Relaxed surfaces of GdTaO4 (C2/c)

Miller indices refer to the conventional cell with roughly a = 7.1 Å, b = 11.1 Å, c = 5.1 Å, beta = 130.2°. A slab's termination, or an adsorbate's site, needn't be the most stable one. Unless it was free, the lattice is the bulk crystal's, which may come from another functional.

A (011) slab (12 Gd, 48 O and 12 Ta atoms), relaxed in r2SCAN:
72
Lattice="7.0532 0 0 -3.2936 11.7474 0 0 0 26.7083" pbc="T T F"
O 1.682 2.914 7.639
O 1.124 5.627 7.774
O 4.158 4.269 8.082
O 6.421 0.755 8.526
Gd -0.936 5.348 8.457
Ta 2.373 4.533 8.625
O 2.717 0.642 8.851
Ta 0.884 1.818 9.003
O 4.916 7.052 9.081
Gd 4.574 2.176 9.283
O -0.392 3.253 9.292
O -2.019 10.01 9.642
O 2.376 3.082 9.996
O 0.836 9.808 9.958
O 2.471 5.691 10.199
Gd 2.979 10.739 10.161
Ta -0.609 11.007 10.204
O 0.88 0.747 10.674
O -0.521 5.78 10.658
O 4.559 0.613 10.875
Ta 4.639 7.33 10.883
O 3.151 8.457 10.922
Gd 1.098 7.545 11.132
O 4.821 3.449 11.294
O -1.012 8.287 11.65
Gd 2.689 4.191 12.026
Ta -0.854 4.459 12.032
O 0.553 3.269 12.102
O 4.373 5.951 12.242
O -0.678 11.152 12.169
O 2.869 11.044 12.449
Ta 4.331 0.725 12.805
O 1.1 5.855 12.768
Gd 0.821 1.062 12.933
O 2.971 1.975 12.948
O 1.346 8.738 13.14
O 5.713 1.743 13.561
O 4.089 8.505 13.753
Gd -0.814 9.419 13.767
O -1.089 4.627 13.934
Ta 2.729 9.756 13.895
O 0.897 11.184 14.251
O 2.69 4.528 14.46
O -2.609 11.076 14.531
O -0.546 7.212 14.599
Ta 0.861 6.022 14.668
Gd 4.372 6.29 14.676
O 1.018 2.193 15.05
O 2.239 7.031 15.408
Gd 5.962 2.936 15.569
O 3.909 2.024 15.778
Ta 2.42 3.149 15.818
O 2.5 9.868 15.825
O 0.53 4.699 16.043
O -0.874 9.735 16.026
O 4.594 4.792 16.503
Ta -2.678 11.222 16.496
Gd 0.788 11.49 16.539
O 6.224 0.674 16.742
O 4.685 7.401 16.705
O 2.025 0.472 17.057
O 0.398 7.228 17.41
Gd 2.486 8.305 17.417
O 2.145 3.428 17.62
Ta -0.877 8.665 17.697
O -2.71 9.84 17.849
Ta 4.689 5.95 18.078
Gd 0.944 5.133 18.244
O 0.639 9.727 18.173
O 2.903 6.212 18.618
O -1.115 4.857 18.93
O -1.676 7.57 19.062
